Relaxed structures: F-43m InAs(110) on F-43m TiPtGe(110)

1 cell of InAs(110) on 1 of TiPtGe(110), with [1-10] along [1-10]; the film is strained by −2.5% and −2.5% in the plane and +2.1% along its normal. The learned potential PET-MAD placed the film on the substrate, for up to three pairs of terminations. DFT then relaxed up to 6 Å on each side of the interface, with the rest of the substrate held and the rest of the film rigid, and the same atoms of each slab alone.

The interface (11 As, 11 Ge, 11 In, 11 Pt and 11 Ti atoms), relaxed in r2SCAN+rVV10:
55
Lattice="4.1981 0 0 0 5.937 0 0 0 60.48" pbc="T T F"
Ge 0.001 2.986 7.542
Ti 0.003 5.911 7.634
Pt 2.1 4.435 7.707
Ge 2.1 0.022 9.702
Pt 4.197 1.472 9.698
Ti 2.1 2.956 9.663
Ti 0.001 0.004 11.782
Ge 0 2.973 11.782
Pt 2.098 4.459 11.767
Ge 2.099 0 13.867
Pt 0 1.484 13.867
Ti 2.099 2.969 13.867
Ti 0 0 15.966
Ge 0 2.969 15.966
Pt 2.099 4.453 15.966
Ge 2.099 0 18.065
Pt 0 1.484 18.065
Ti 2.099 2.969 18.065
Ti 0 0 20.164
Ge 0 2.969 20.164
Pt 2.099 4.453 20.164
Ge 2.099 0 22.263
Pt 0 1.484 22.263
Ti 2.099 2.969 22.263
Ti 4.197 0.001 24.359
Ge 4.197 2.971 24.355
Pt 2.098 4.457 24.356
Ge 2.097 0.04 26.42
Pt 4.196 1.484 26.454
Ti 2.097 2.987 26.47
Ge 4.195 3.082 28.448
Pt 2.096 4.532 28.456
Ti 4.195 0.088 28.624
As 2.096 0.034 30.555
In 4.195 1.866 30.801
In 2.094 4.707 32.852
As 4.193 3.159 33.011
As 2.093 0.132 35.113
In 4.192 1.659 35.166
As 4.192 3.122 37.33
In 2.093 4.656 37.33
As 2.093 0.153 39.528
In 4.192 1.687 39.528
As 4.192 3.122 41.726
In 2.093 4.656 41.726
As 2.093 0.153 43.923
In 4.192 1.687 43.924
As 4.192 3.122 46.121
In 2.093 4.656 46.122
As 2.095 0.12 48.343
In 4.194 1.662 48.28
As 4.192 3.126 50.47
In 2.094 4.667 50.603
In 4.191 1.236 52.234
As 2.092 5.857 52.982

The strained slab of F-43m InAs(110) alone (11 As and 11 In atoms), relaxed in r2SCAN+rVV10:
22
Lattice="4.1981 0 0 0 5.937 0 0 0 35.84" pbc="T T F"
As 2.084 5.882 6.665
In 4.183 1.261 7.413
In 2.087 4.692 9.042
As 4.186 3.151 9.178
As 2.087 0.142 11.304
In 4.185 1.685 11.364
As 4.184 3.143 13.523
In 2.085 4.676 13.523
As 2.085 0.174 15.721
In 4.184 1.708 15.721
As 4.184 3.143 17.919
In 2.085 4.676 17.919
As 2.085 0.174 20.116
In 4.184 1.708 20.116
As 4.184 3.143 22.314
In 2.085 4.676 22.314
As 2.087 0.141 24.535
In 4.186 1.683 24.473
As 4.184 3.147 26.663
In 2.086 4.688 26.796
In 4.183 1.256 28.427
As 2.084 5.878 29.175
